Relaxed structures from a DFT study of a vacancy of S beside a vacancy of S in the same plane in free-standing monolayer 1T-PtS2

They can include metastable forms and reference structures, such as a clean host or a free molecule. Learned potentials proposed many of the starting structures, and made any amorphous part.

A slab (Pt25S48, charge +2), relaxed in r2SCAN+rVV10:
73
Lattice="17.6178 0 0 -8.8089 15.2574 0 0 0 18" pbc="T T F"
S 1.762 0.995 7.738
S 0.011 4.077 7.684
S -1.782 7.133 7.738
S 5.286 1.019 7.788
S 8.816 1.026 7.807
S 12.358 1.033 7.783
S 15.924 1 7.801
S 3.482 4.047 7.816
S 7.033 4.065 7.822
S 10.574 4.074 7.807
S 14.112 4.137 7.8
S 1.72 7.098 7.816
S 5.249 7.101 7.841
S 8.796 7.11 7.83
S 12.344 7.121 7.833
S -3.528 10.176 7.788
S 0 10.173 7.788
S 3.512 10.164 7.822
S 7.031 10.168 7.83
S 10.564 10.169 7.818
S -5.285 13.219 7.788
S -1.756 13.228 7.805
S 1.772 13.227 7.807
S 5.29 13.226 7.807
S 8.814 13.235 7.834
Pt -1.732 3.071 8.802
Pt 1.709 3.016 8.945
Pt -0.058 6.077 8.944
Pt 0.02 0.012 8.994
Pt 7.05 0.005 9.043
Pt 10.589 0.012 9.038
Pt 14.13 0.011 9.022
Pt 5.252 3.05 9.041
Pt 12.358 3.079 9.022
Pt -3.504 6.116 8.993
Pt 3.474 6.076 9.05
Pt 1.743 9.129 9.04
Pt 12.333 9.148 9.045
Pt -1.766 9.157 9.018
Pt -3.522 12.208 9.039
Pt 0.005 12.208 9.043
Pt 10.564 12.211 9.045
Pt -5.287 15.254 9.018
Pt 8.811 3.054 9.057
Pt 7.029 6.094 9.075
Pt 10.583 6.112 9.054
Pt 5.267 9.145 9.075
Pt 8.802 9.152 9.07
Pt 3.526 12.209 9.057
Pt 7.06 12.215 9.055
S 14.225 2.112 10.183
S 1.619 5.004 10.242
S 3.44 2.026 10.26
S 7.024 2.048 10.281
S 10.607 2.053 10.274
S 5.241 5.08 10.304
S 8.818 5.097 10.296
S 12.388 5.099 10.294
S -3.495 8.12 10.285
S -0.05 8.071 10.26
S 3.495 8.105 10.304
S 7.038 8.134 10.316
S 10.571 8.141 10.313
S -5.292 11.186 10.276
S -1.761 11.182 10.281
S 1.76 11.165 10.281
S 5.298 11.194 10.297
S 8.811 11.189 10.313
S -3.53 14.246 10.281
S 0.014 14.25 10.283
S -7.049 14.275 10.286
S 3.557 14.266 10.274
S 7.085 14.284 10.295

A slab (Pt25S48, charge +2, net moment 2 μB), relaxed in r2SCAN+rVV10:
73
Lattice="17.6178 0 0 -8.8089 15.2574 0 0 0 18" pbc="T T F"
S 0.006 4.073 7.687
S 1.759 1.012 7.754
S 5.283 1.018 7.796
S 8.813 1.023 7.81
S 12.349 1.027 7.778
S 15.896 1.026 7.786
S 3.483 4.055 7.817
S 7.036 4.064 7.824
S 10.577 4.069 7.808
S 14.121 4.1 7.785
S -1.768 7.121 7.754
S 1.729 7.093 7.818
S 5.262 7.108 7.836
S 8.801 7.11 7.83
S 12.338 7.115 7.817
S -3.524 10.176 7.788
S -0.001 10.17 7.796
S 3.514 10.166 7.825
S 7.034 10.171 7.83
S 10.57 10.172 7.813
S -5.282 13.221 7.788
S -1.756 13.227 7.809
S 1.769 13.225 7.81
S 5.289 13.23 7.809
S 8.807 13.231 7.818
Pt -1.733 3.069 8.828
Pt 0.016 0.049 9.001
Pt 3.519 -0.001 9.025
Pt 7.048 0.005 9.049
Pt 10.586 0.01 9.041
Pt 14.125 0.021 9.018
Pt 1.706 3.018 8.961
Pt 5.253 3.055 9.044
Pt 12.365 3.069 9.017
Pt -3.473 6.093 9.001
Pt -0.057 6.072 8.961
Pt 1.748 9.126 9.044
Pt 12.335 9.146 9.042
Pt -1.765 9.152 9.025
Pt -3.523 12.207 9.042
Pt 0.004 12.205 9.049
Pt 10.564 12.213 9.043
Pt 8.813 3.053 9.058
Pt 3.476 6.076 9.053
Pt 7.035 6.095 9.075
Pt 10.589 6.106 9.056
Pt 5.272 9.149 9.075
Pt 8.808 9.154 9.063
Pt 3.527 12.209 9.059
Pt 7.059 12.222 9.057
S 14.213 2.104 10.219
S 3.442 2.031 10.264
S 7.025 2.049 10.285
S 10.609 2.053 10.275
S 1.64 5.016 10.261
S 5.247 5.084 10.305
S 8.823 5.095 10.301
S 12.398 5.089 10.286
S -3.498 8.096 10.262
S -0.044 8.068 10.264
S 3.502 8.106 10.306
S 7.046 8.137 10.313
S 10.575 8.137 10.308
S -5.294 11.184 10.277
S -1.764 11.18 10.286
S 1.763 11.164 10.286
S 5.3 11.198 10.302
S 8.811 11.193 10.309
S -3.533 14.243 10.286
S 0.013 14.248 10.288
S -7.07 14.284 10.262
S 3.559 14.266 10.275
S 7.082 14.296 10.287

A slab (Pt25S48), relaxed in r2SCAN+rVV10:
73
Lattice="17.6178 0 0 -8.8089 15.2574 0 0 0 18" pbc="T T F"
S 0 4.07 7.636
S 1.756 1 7.71
S -1.781 7.125 7.709
S 5.288 1.028 7.772
S 8.822 1.034 7.802
S 12.362 1.035 7.783
S 15.905 1.032 7.769
S 3.496 4.067 7.795
S 7.04 4.077 7.846
S 10.578 4.08 7.826
S 14.129 4.106 7.766
S 1.745 7.099 7.794
S 12.313 7.125 7.814
S -3.539 10.173 7.774
S 0.01 10.171 7.772
S 3.527 10.164 7.847
S 10.554 10.163 7.841
S -5.293 13.211 7.775
S -1.755 13.228 7.782
S 1.782 13.228 7.803
S 5.298 13.227 7.828
S 8.802 13.205 7.815
S 5.272 7.114 7.875
S 8.792 7.113 7.879
S 7.032 10.163 7.88
Pt -1.694 3.094 8.812
Pt 1.661 2.995 8.916
Pt -0.1 6.047 8.914
Pt 3.515 0.003 8.99
Pt 7.049 0.007 9.026
Pt 10.595 0.015 9.034
Pt 14.141 0.038 9.022
Pt 0.026 0.071 8.969
Pt 5.239 3.048 9.043
Pt 12.386 3.075 9.02
Pt -3.45 6.091 8.967
Pt -1.765 9.147 8.989
Pt 1.735 9.118 9.043
Pt -3.524 12.207 9.021
Pt 0.006 12.206 9.027
Pt 8.816 3.055 9.069
Pt 3.45 6.062 9.066
Pt 7.029 6.092 9.118
Pt 10.599 6.102 9.087
Pt -5.275 9.141 9.054
Pt 5.266 9.146 9.118
Pt 8.805 9.154 9.114
Pt -7.054 12.223 9.054
Pt 3.53 12.213 9.07
Pt 7.06 12.233 9.088
S 3.421 2.024 10.234
S 14.231 2.116 10.216
S 1.605 4.997 10.224
S -0.062 8.056 10.233
S 7.023 2.035 10.282
S 10.618 2.049 10.277
S 5.226 5.062 10.32
S 8.825 5.079 10.335
S 12.427 5.091 10.284
S -3.478 8.103 10.255
S 3.472 8.1 10.32
S 10.593 8.136 10.333
S -5.277 11.194 10.279
S -1.76 11.179 10.257
S 1.749 11.17 10.282
S 5.286 11.208 10.336
S 8.818 11.21 10.334
S -3.532 14.248 10.257
S 0.011 14.248 10.269
S -7.054 14.299 10.256
S 3.559 14.276 10.278
S 7.098 14.322 10.285
S 7.036 8.132 10.364

A slab (Pt25S48, net moment 2 μB), relaxed in r2SCAN+rVV10:
73
Lattice="17.6178 0 0 -8.8089 15.2574 0 0 0 18" pbc="T T F"
S 0.003 4.08 7.675
S 3.592 4.129 7.721
S -1.782 7.133 7.697
S 0.004 10.183 7.75
S 8.802 13.09 7.741
S 1.72 1.019 7.791
S 5.273 1.033 7.778
S 8.817 1.039 7.789
S 12.366 1.04 7.78
S 15.931 1.029 7.834
S 7.053 4.077 7.818
S 10.578 4.08 7.803
S 14.114 4.12 7.775
S 1.742 7.113 7.78
S 5.279 7.121 7.833
S 8.801 7.11 7.836
S 12.32 7.128 7.794
S -3.541 10.181 7.76
S 3.526 10.172 7.818
S 7.035 10.151 7.835
S 10.563 10.152 7.812
S -5.3 13.227 7.782
S -1.763 13.239 7.77
S 1.778 13.238 7.784
S 5.296 13.236 7.817
Pt -1.74 3.144 8.825
Pt -0.079 6.08 8.91
Pt 0.005 0.005 9.027
Pt 3.506 0.011 9.016
Pt 7.044 0.014 9.019
Pt 10.59 0.019 9.022
Pt 14.138 0.033 9.034
Pt 1.684 3.051 8.963
Pt 5.255 3.065 9.023
Pt 12.369 3.082 9.013
Pt -3.466 6.098 8.953
Pt 3.477 6.093 9.03
Pt -5.272 9.142 9.036
Pt 1.736 9.135 9.019
Pt -1.767 9.159 8.974
Pt -3.527 12.214 9.013
Pt 0.002 12.215 9.009
Pt 3.526 12.218 9.049
Pt 10.564 12.201 9.035
Pt 8.816 3.059 9.052
Pt 7.036 6.099 9.078
Pt 10.596 6.107 9.057
Pt 5.268 9.149 9.082
Pt 8.808 9.146 9.075
Pt 7.053 12.202 9.056
S 3.441 2.061 10.23
S 14.213 2.125 10.214
S 1.639 5.052 10.213
S -3.473 8.108 10.246
S -0.057 8.086 10.224
S -1.759 11.184 10.242
S 7.027 2.042 10.275
S 10.612 2.051 10.269
S 5.24 5.086 10.29
S 8.824 5.09 10.306
S 12.411 5.102 10.274
S 3.473 8.119 10.3
S 7.036 8.135 10.325
S 10.591 8.136 10.307
S -5.273 11.188 10.271
S 1.746 11.177 10.26
S 5.278 11.204 10.313
S 8.813 11.186 10.305
S -3.526 14.249 10.258
S -7.058 14.253 10.263
S 0.009 14.252 10.255
S 3.546 14.27 10.269
S 7.078 14.26 10.284

A slab (Pt25S48, charge +1, net moment 1 μB), relaxed in r2SCAN+rVV10:
73
Lattice="17.6178 0 0 -8.8089 15.2574 0 0 0 18" pbc="T T F"
S 1.76 0.995 7.723
S 0.005 4.073 7.656
S -1.783 7.131 7.724
S 5.288 1.023 7.78
S 8.82 1.031 7.806
S 12.361 1.035 7.784
S 15.918 1.016 7.787
S 3.487 4.056 7.805
S 7.036 4.071 7.836
S 10.577 4.078 7.819
S 14.122 4.125 7.787
S 1.731 7.097 7.806
S 12.328 7.124 7.826
S -3.534 10.175 7.784
S 0.005 10.173 7.781
S 3.519 10.163 7.836
S 10.558 10.165 7.833
S -5.288 13.214 7.783
S -1.755 13.228 7.795
S 1.778 13.228 7.806
S 5.295 13.226 7.82
S 8.809 13.219 7.826
S 5.258 7.106 7.861
S 8.793 7.112 7.858
S 7.031 10.165 7.858
Pt -1.713 3.083 8.81
Pt 1.684 3.002 8.93
Pt -0.082 6.062 8.93
Pt 0.025 0.04 8.981
Pt 3.52 -0.001 9.004
Pt 7.05 0.007 9.036
Pt 10.593 0.014 9.037
Pt 14.137 0.025 9.023
Pt 5.245 3.048 9.042
Pt 12.373 3.078 9.022
Pt -3.477 6.106 8.981
Pt 1.738 9.123 9.042
Pt -1.766 9.153 9.004
Pt -3.522 12.208 9.033
Pt 0.006 12.207 9.036
Pt 8.814 3.055 9.065
Pt 3.46 6.068 9.058
Pt 7.027 6.093 9.099
Pt 10.591 6.107 9.074
Pt -5.28 9.146 9.053
Pt 5.266 9.145 9.1
Pt 8.803 9.152 9.096
Pt -7.053 12.217 9.052
Pt 3.528 12.211 9.065
Pt 7.06 12.223 9.074
S 3.43 2.024 10.247
S 14.229 2.115 10.2
S 1.608 4.998 10.234
S -0.057 8.063 10.247
S 7.023 2.042 10.283
S 10.614 2.052 10.277
S 5.231 5.07 10.313
S 8.821 5.088 10.318
S 12.407 5.095 10.291
S -3.486 8.113 10.272
S 3.481 8.1 10.314
S 7.036 8.132 10.344
S 10.582 8.139 10.326
S -5.284 11.191 10.28
S -1.76 11.181 10.271
S 1.755 11.166 10.283
S 5.293 11.2 10.318
S 8.815 11.2 10.326
S -3.53 14.248 10.271
S 0.014 14.25 10.277
S -7.05 14.286 10.272
S 3.56 14.272 10.277
S 7.092 14.303 10.291

A slab (Pt25S48, charge +2), relaxed in HSE06:
73
Lattice="17.6268 0 0 -8.8134 15.2653 0 0 0 18" pbc="T T F"
S 0.018 4.082 7.707
S 1.766 0.994 7.763
S 5.291 1.019 7.816
S 8.819 1.024 7.83
S 12.359 1.029 7.799
S 15.933 0.99 7.813
S 3.489 4.048 7.835
S 7.039 4.065 7.84
S 10.574 4.077 7.823
S 14.111 4.144 7.813
S -1.782 7.138 7.762
S 1.725 7.105 7.835
S 8.805 7.116 7.843
S -3.528 10.182 7.819
S 0.002 10.178 7.816
S 3.515 10.17 7.84
S 7.04 10.174 7.843
S 10.575 10.176 7.839
S -5.285 13.225 7.818
S -1.757 13.233 7.835
S 1.771 13.232 7.83
S 5.293 13.225 7.823
S 5.26 7.108 7.85
S 12.355 7.125 7.854
S 8.822 13.243 7.854
Pt -1.742 3.065 8.801
Pt 1.727 3.028 8.943
Pt -0.038 6.087 8.942
Pt 10.593 0.01 9.039
Pt 14.133 0.005 9.015
Pt 5.265 3.052 9.045
Pt 12.359 3.078 9.016
Pt -3.52 6.122 8.993
Pt 3.493 6.088 9.045
Pt 1.75 9.14 9.045
Pt -1.766 9.16 9.026
Pt -8.796 15.263 8.993
Pt -5.289 15.262 9.025
Pt 7.054 0.004 9.05
Pt 8.816 3.056 9.056
Pt 7.039 6.1 9.068
Pt 10.582 6.115 9.053
Pt -5.287 9.157 9.052
Pt 5.277 9.152 9.069
Pt 8.809 9.157 9.066
Pt -7.052 12.214 9.052
Pt -3.523 12.214 9.05
Pt 0.006 12.213 9.05
Pt 3.529 12.213 9.056
Pt 7.062 12.213 9.053
S 14.226 2.107 10.145
S 3.449 2.032 10.242
S 1.644 5.02 10.211
S -0.04 8.077 10.242
S 7.032 2.05 10.266
S 10.612 2.054 10.252
S 5.254 5.09 10.281
S 8.823 5.102 10.273
S 12.386 5.101 10.267
S -3.5 8.123 10.27
S 3.51 8.112 10.281
S 7.046 8.139 10.29
S 10.574 8.145 10.293
S -5.296 11.19 10.264
S -1.76 11.185 10.27
S 1.766 11.171 10.266
S 5.305 11.197 10.274
S 8.815 11.191 10.293
S -7.053 14.279 10.27
S -3.532 14.255 10.269
S 0.016 14.257 10.268
S 3.56 14.27 10.252
S 7.085 14.282 10.267

A slab (Pt25S48, charge +2, net moment 2 μB), relaxed in HSE06:
73
Lattice="17.6268 0 0 -8.8134 15.2653 0 0 0 18" pbc="T T F"
S 0.009 4.076 7.714
S 1.766 1.019 7.78
S 5.292 1.021 7.82
S 8.82 1.023 7.834
S 12.352 1.025 7.798
S 15.897 1.032 7.796
S 3.492 4.059 7.837
S 7.046 4.068 7.841
S 10.584 4.071 7.823
S 14.129 4.092 7.796
S -1.76 7.126 7.779
S 1.736 7.101 7.837
S 5.274 7.116 7.848
S 8.814 7.117 7.841
S 12.354 7.117 7.832
S -3.52 10.183 7.81
S 0.005 10.179 7.82
S 3.52 10.174 7.841
S 7.045 10.181 7.841
S 10.582 10.18 7.828
S -5.279 13.232 7.81
S -1.754 13.235 7.836
S 1.77 13.233 7.834
S 5.292 13.237 7.823
S 8.815 13.247 7.833
Pt -1.741 3.067 8.839
Pt 0.017 0.043 8.997
Pt 3.526 0.003 9.028
Pt 10.592 0.01 9.044
Pt 14.13 0.018 9.015
Pt 1.726 3.031 8.967
Pt 5.269 3.059 9.046
Pt 12.367 3.069 9.014
Pt -3.48 6.1 8.996
Pt -0.037 6.085 8.967
Pt 3.496 6.089 9.05
Pt 10.594 6.11 9.05
Pt 1.758 9.14 9.046
Pt -5.283 9.154 9.038
Pt -1.76 9.158 9.027
Pt -7.053 12.22 9.038
Pt -3.522 12.214 9.045
Pt 7.055 0.006 9.054
Pt 8.821 3.057 9.057
Pt 7.048 6.103 9.068
Pt 5.284 9.158 9.068
Pt 8.816 9.161 9.056
Pt 0.007 12.213 9.054
Pt 3.532 12.217 9.057
Pt 7.063 12.227 9.05
S 3.456 2.039 10.245
S 14.212 2.1 10.194
S 1.668 5.034 10.239
S -3.5 8.099 10.238
S -0.031 8.08 10.245
S -7.074 14.29 10.239
S 7.036 2.053 10.268
S 10.616 2.057 10.255
S 5.263 5.094 10.281
S 8.833 5.102 10.276
S 12.402 5.094 10.258
S 3.518 8.117 10.281
S 7.056 8.145 10.286
S 10.582 8.144 10.28
S -5.298 11.189 10.253
S -1.763 11.185 10.269
S 1.771 11.173 10.267
S 5.309 11.205 10.276
S 8.818 11.199 10.28
S -3.534 14.252 10.269
S 0.015 14.257 10.273
S 3.564 14.272 10.255
S 7.087 14.3 10.258

A slab (Pt25S48, charge +1, net moment 1 μB), relaxed in HSE06:
73
Lattice="17.6268 0 0 -8.8134 15.2653 0 0 0 18" pbc="T T F"
S 1.764 0.991 7.746
S 0.005 4.074 7.677
S -1.784 7.137 7.747
S 5.292 1.022 7.807
S 8.823 1.029 7.829
S 12.364 1.032 7.803
S 15.927 1.008 7.803
S 3.488 4.055 7.827
S 10.579 4.081 7.839
S 14.124 4.13 7.804
S 1.731 7.101 7.827
S 12.337 7.128 7.849
S -3.536 10.181 7.813
S 0.006 10.178 7.808
S -5.289 13.218 7.813
S -1.756 13.233 7.824
S 1.778 13.233 7.83
S 5.299 13.228 7.84
S 8.816 13.227 7.849
S 7.039 4.072 7.856
S 5.263 7.11 7.879
S 8.8 7.117 7.878
S 3.521 10.167 7.857
S 7.038 10.17 7.879
S 10.565 10.171 7.858
Pt -1.725 3.077 8.813
Pt 1.695 3.007 8.932
Pt -0.071 6.07 8.931
Pt 0.025 0.029 8.985
Pt 7.054 0.006 9.042
Pt 10.597 0.012 9.039
Pt 14.141 0.02 9.021
Pt 5.253 3.049 9.046
Pt 12.374 3.078 9.021
Pt -3.489 6.113 8.985
Pt 1.742 9.131 9.047
Pt -1.766 9.156 9.011
Pt -3.523 12.213 9.042
Pt 0.007 12.212 9.042
Pt -5.292 15.263 9.01
Pt 8.818 3.056 9.065
Pt 3.47 6.074 9.058
Pt 7.034 6.097 9.098
Pt 10.592 6.11 9.076
Pt 5.272 9.15 9.098
Pt -5.283 9.153 9.061
Pt 8.809 9.157 9.098
Pt -7.053 12.22 9.061
Pt 3.531 12.215 9.066
Pt 7.063 12.225 9.077
S 3.437 2.026 10.23
S 14.23 2.111 10.171
S 1.623 5.007 10.211
S -0.051 8.069 10.23
S 7.029 2.044 10.265
S 10.618 2.053 10.256
S 5.239 5.075 10.293
S 8.824 5.091 10.297
S 12.406 5.097 10.27
S -3.49 8.119 10.258
S 3.49 8.105 10.293
S 7.041 8.136 10.323
S 10.586 8.142 10.31
S -5.287 11.195 10.269
S -1.759 11.184 10.258
S 1.759 11.172 10.266
S 5.296 11.203 10.298
S 8.819 11.203 10.31
S -7.052 14.29 10.258
S -3.532 14.256 10.258
S 0.014 14.256 10.261
S 3.561 14.276 10.256
S 7.092 14.304 10.271

A slab (Pt25S48), relaxed in HSE06:
73
Lattice="17.6268 0 0 -8.8134 15.2653 0 0 0 18" pbc="T T F"
S -0.002 4.07 7.648
S 1.76 0.996 7.724
S -1.783 7.131 7.724
S 5.293 1.027 7.794
S 8.825 1.034 7.824
S 12.364 1.033 7.799
S 15.911 1.032 7.78
S 3.494 4.065 7.816
S 10.581 4.083 7.848
S 14.135 4.105 7.779
S 1.741 7.1 7.817
S 12.321 7.126 7.839
S -3.544 10.177 7.798
S 0.011 10.176 7.794
S -5.297 13.213 7.798
S -1.756 13.233 7.805
S 1.782 13.232 7.824
S 5.302 13.23 7.85
S 8.807 13.214 7.84
S 7.042 4.08 7.871
S 5.273 7.116 7.902
S 8.797 7.117 7.908
S 3.528 10.166 7.872
S 7.037 10.167 7.909
S 10.557 10.166 7.87
Pt -1.701 3.091 8.813
Pt 1.667 2.995 8.913
Pt -0.097 6.051 8.912
Pt 3.517 0.001 8.988
Pt 7.052 0.006 9.028
Pt 10.599 0.014 9.034
Pt 14.146 0.035 9.018
Pt 0.027 0.067 8.966
Pt 5.243 3.047 9.045
Pt 12.39 3.075 9.017
Pt -3.455 6.094 8.965
Pt 1.735 9.123 9.046
Pt -1.766 9.15 8.989
Pt -3.526 12.212 9.024
Pt 0.006 12.21 9.028
Pt 8.82 3.056 9.07
Pt 3.452 6.064 9.069
Pt 7.031 6.095 9.124
Pt 10.602 6.104 9.093
Pt -5.278 9.146 9.06
Pt 5.268 9.149 9.125
Pt 8.809 9.157 9.124
Pt -7.056 12.227 9.06
Pt 3.531 12.217 9.071
Pt 7.062 12.237 9.094
S 3.424 2.022 10.212
S 14.232 2.113 10.187
S 1.609 5 10.204
S -3.479 8.106 10.236
S -0.062 8.059 10.212
S -1.761 11.181 10.237
S -7.057 14.305 10.236
S -3.535 14.255 10.237
S 0.011 14.254 10.249
S 7.027 2.035 10.263
S 10.624 2.05 10.254
S 5.227 5.062 10.303
S 8.829 5.079 10.318
S 12.432 5.089 10.263
S 3.472 8.102 10.303
S 10.6 8.139 10.32
S -5.279 11.199 10.263
S 1.75 11.175 10.264
S 5.288 11.213 10.319
S 8.823 11.217 10.321
S 3.562 14.283 10.255
S 7.098 14.329 10.264
S 7.039 8.135 10.352

A slab (Pt25S48, charge -1, net moment 1 μB), relaxed in r2SCAN+rVV10:
73
Lattice="17.6178 0 0 -8.8089 15.2574 0 0 0 18" pbc="T T F"
S 1.714 1.022 7.748
S -0.006 4.084 7.651
S 3.604 4.136 7.709
S -1.785 7.134 7.702
S 0.006 10.184 7.748
S 8.797 13.067 7.723
S 5.277 1.041 7.769
S 8.821 1.045 7.797
S 12.364 1.043 7.788
S 15.918 1.041 7.812
S 7.063 4.082 7.837
S 10.58 4.081 7.828
S 14.108 4.114 7.757
S 1.757 7.118 7.768
S 5.295 7.125 7.849
S 12.309 7.128 7.806
S 10.562 10.144 7.824
S -3.545 10.178 7.763
S 3.534 10.171 7.827
S -5.304 13.221 7.769
S -1.763 13.241 7.763
S 1.78 13.239 7.784
S 5.298 13.232 7.818
S 8.803 7.107 7.866
S 7.037 10.144 7.853
Pt -1.704 3.125 8.823
Pt 1.652 3.044 8.923
Pt -0.094 6.071 8.903
Pt 0 0.04 8.992
Pt 3.496 0.018 8.987
Pt 7.041 0.016 9.015
Pt 10.592 0.02 9.028
Pt 14.142 0.037 9.029
Pt 5.245 3.063 9.027
Pt 12.387 3.077 9.028
Pt -3.448 6.098 8.963
Pt 3.468 6.087 9.035
Pt -5.27 9.142 9.05
Pt 1.736 9.132 9.02
Pt -1.765 9.16 8.974
Pt -3.53 12.218 9.006
Pt 0.002 12.217 9.006
Pt 10.562 12.21 9.035
Pt 8.819 3.058 9.072
Pt 7.037 6.097 9.104
Pt 10.604 6.102 9.086
Pt 5.269 9.149 9.1
Pt 8.81 9.147 9.097
Pt 3.528 12.219 9.053
Pt 7.053 12.209 9.063
S 3.42 2.058 10.207
S 14.225 2.117 10.227
S 1.633 5.039 10.194
S -0.056 8.083 10.217
S -1.76 11.192 10.239
S -7.068 14.273 10.235
S -3.536 14.256 10.244
S 7.023 2.034 10.284
S 10.617 2.044 10.287
S 5.23 5.077 10.298
S 8.827 5.082 10.335
S 12.432 5.096 10.286
S -3.465 8.11 10.252
S 3.464 8.116 10.308
S 7.035 8.137 10.349
S 10.598 8.138 10.328
S -5.269 11.198 10.275
S 1.743 11.181 10.263
S 5.274 11.212 10.328
S 8.815 11.2 10.31
S 0.005 14.251 10.255
S 3.548 14.271 10.272
S 7.09 14.278 10.268

A slab (Pt25S48, charge -1, net moment 3 μB), relaxed in r2SCAN+rVV10:
73
Lattice="17.6178 0 0 -8.8089 15.2574 0 0 0 18" pbc="T T F"
S -0.012 4.064 7.729
S 3.621 4.133 7.69
S 1.866 7.179 7.686
S 1.722 1.008 7.792
S 5.28 1.023 7.765
S 8.822 1.033 7.783
S 12.369 1.039 7.798
S 7.065 4.08 7.802
S 10.58 4.082 7.813
S 14.11 4.146 7.841
S -1.79 7.094 7.783
S 5.303 7.134 7.801
S 8.797 7.125 7.82
S 12.229 7.181 7.756
S -3.537 10.168 7.788
S 0.002 10.169 7.761
S 3.542 10.188 7.802
S 7.044 10.164 7.822
S 10.56 10.168 7.817
S 8.809 13.104 7.76
S -5.297 13.217 7.791
S -1.761 13.226 7.77
S 1.781 13.231 7.783
S 5.301 13.231 7.818
S 15.932 0.997 7.851
Pt -1.746 3.069 8.856
Pt 3.514 0.009 9.014
Pt 7.048 0.008 9.012
Pt 10.589 0.013 9.025
Pt 14.132 0.016 9.049
Pt 1.701 3.039 8.961
Pt 5.264 3.06 9.007
Pt 8.815 3.055 9.049
Pt 12.361 3.08 9.044
Pt -3.528 6.112 9.014
Pt -0.043 6.062 8.957
Pt 3.508 6.098 8.997
Pt -1.76 9.144 9.007
Pt 1.757 9.138 9.004
Pt -3.521 12.209 9.024
Pt 0.005 12.206 9.011
Pt -8.803 15.251 9.027
Pt 7.039 6.101 9.062
Pt 10.57 6.114 9.057
Pt -5.284 9.153 9.051
Pt 5.278 9.154 9.063
Pt 8.805 9.155 9.071
Pt -7.049 12.209 9.054
Pt 3.528 12.215 9.051
Pt 7.055 12.204 9.062
S 3.466 2.059 10.22
S 14.192 2.097 10.242
S 1.7 5.055 10.187
S -0.01 8.079 10.215
S 7.029 2.034 10.267
S 10.593 2.038 10.281
S 5.25 5.075 10.276
S 8.813 5.08 10.309
S 12.355 5.11 10.293
S -3.501 8.129 10.275
S 3.494 8.118 10.275
S 7.035 8.133 10.312
S 10.573 8.142 10.311
S -5.268 11.198 10.294
S -1.75 11.19 10.256
S 1.749 11.178 10.267
S 5.279 11.199 10.312
S 8.813 11.19 10.314
S 0.008 14.247 10.254
S -7.042 14.263 10.282
S -3.516 14.251 10.259
S 3.534 14.263 10.283
S 7.077 14.251 10.301

A slab (Pt25S48, charge -1, net moment 1 μB), relaxed in HSE06:
73
Lattice="17.6268 0 0 -8.8134 15.2653 0 0 0 18" pbc="T T F"
S -0.018 4.078 7.676
S 3.62 4.14 7.715
S -1.788 7.133 7.72
S 8.805 13.072 7.749
S 1.717 1.014 7.775
S 5.28 1.035 7.786
S 8.821 1.04 7.809
S 12.363 1.035 7.797
S 15.924 1.038 7.836
S 7.066 4.082 7.847
S 10.577 4.083 7.837
S 14.087 4.122 7.751
S 1.765 7.123 7.772
S 12.315 7.13 7.822
S 10.569 10.145 7.847
S -3.55 10.178 7.784
S 0.005 10.184 7.763
S 3.538 10.172 7.837
S -5.307 13.221 7.793
S -1.767 13.241 7.78
S 1.778 13.24 7.796
S 5.302 13.231 7.833
S 5.303 7.129 7.859
S 8.81 7.111 7.879
S 7.044 10.146 7.87
Pt -1.738 3.119 8.827
Pt 1.671 3.049 8.921
Pt -0.086 6.076 8.901
Pt -0.003 0.02 8.997
Pt 3.499 0.013 8.991
Pt 7.044 0.01 9.011
Pt 10.593 0.013 9.02
Pt 14.141 0.028 9.024
Pt 5.257 3.062 9.019
Pt 12.378 3.074 9.014
Pt -3.461 6.1 8.957
Pt 3.48 6.092 9.022
Pt 1.739 9.136 9.012
Pt -1.765 9.158 8.971
Pt -3.531 12.218 9.008
Pt 0.001 12.217 9
Pt 3.528 12.219 9.045
Pt 10.57 12.206 9.039
Pt 8.82 3.055 9.063
Pt 7.043 6.098 9.095
Pt 10.604 6.102 9.08
Pt -5.273 9.144 9.052
Pt 8.815 9.147 9.095
Pt 5.274 9.151 9.093
Pt 7.055 12.206 9.062
S 3.436 2.059 10.183
S 14.207 2.111 10.193
S 1.652 5.05 10.164
S -3.467 8.11 10.23
S -0.049 8.088 10.191
S -1.759 11.191 10.216
S 1.744 11.183 10.235
S -7.065 14.269 10.222
S -3.535 14.258 10.224
S 0.004 14.252 10.229
S 3.544 14.271 10.244
S 7.081 14.272 10.249
S 7.029 2.029 10.259
S 10.616 2.038 10.257
S 5.238 5.079 10.268
S 8.829 5.08 10.307
S 12.427 5.091 10.257
S 3.47 8.121 10.277
S 7.038 8.136 10.324
S 10.602 8.137 10.307
S -5.269 11.197 10.26
S 5.272 11.21 10.302
S 8.818 11.199 10.292
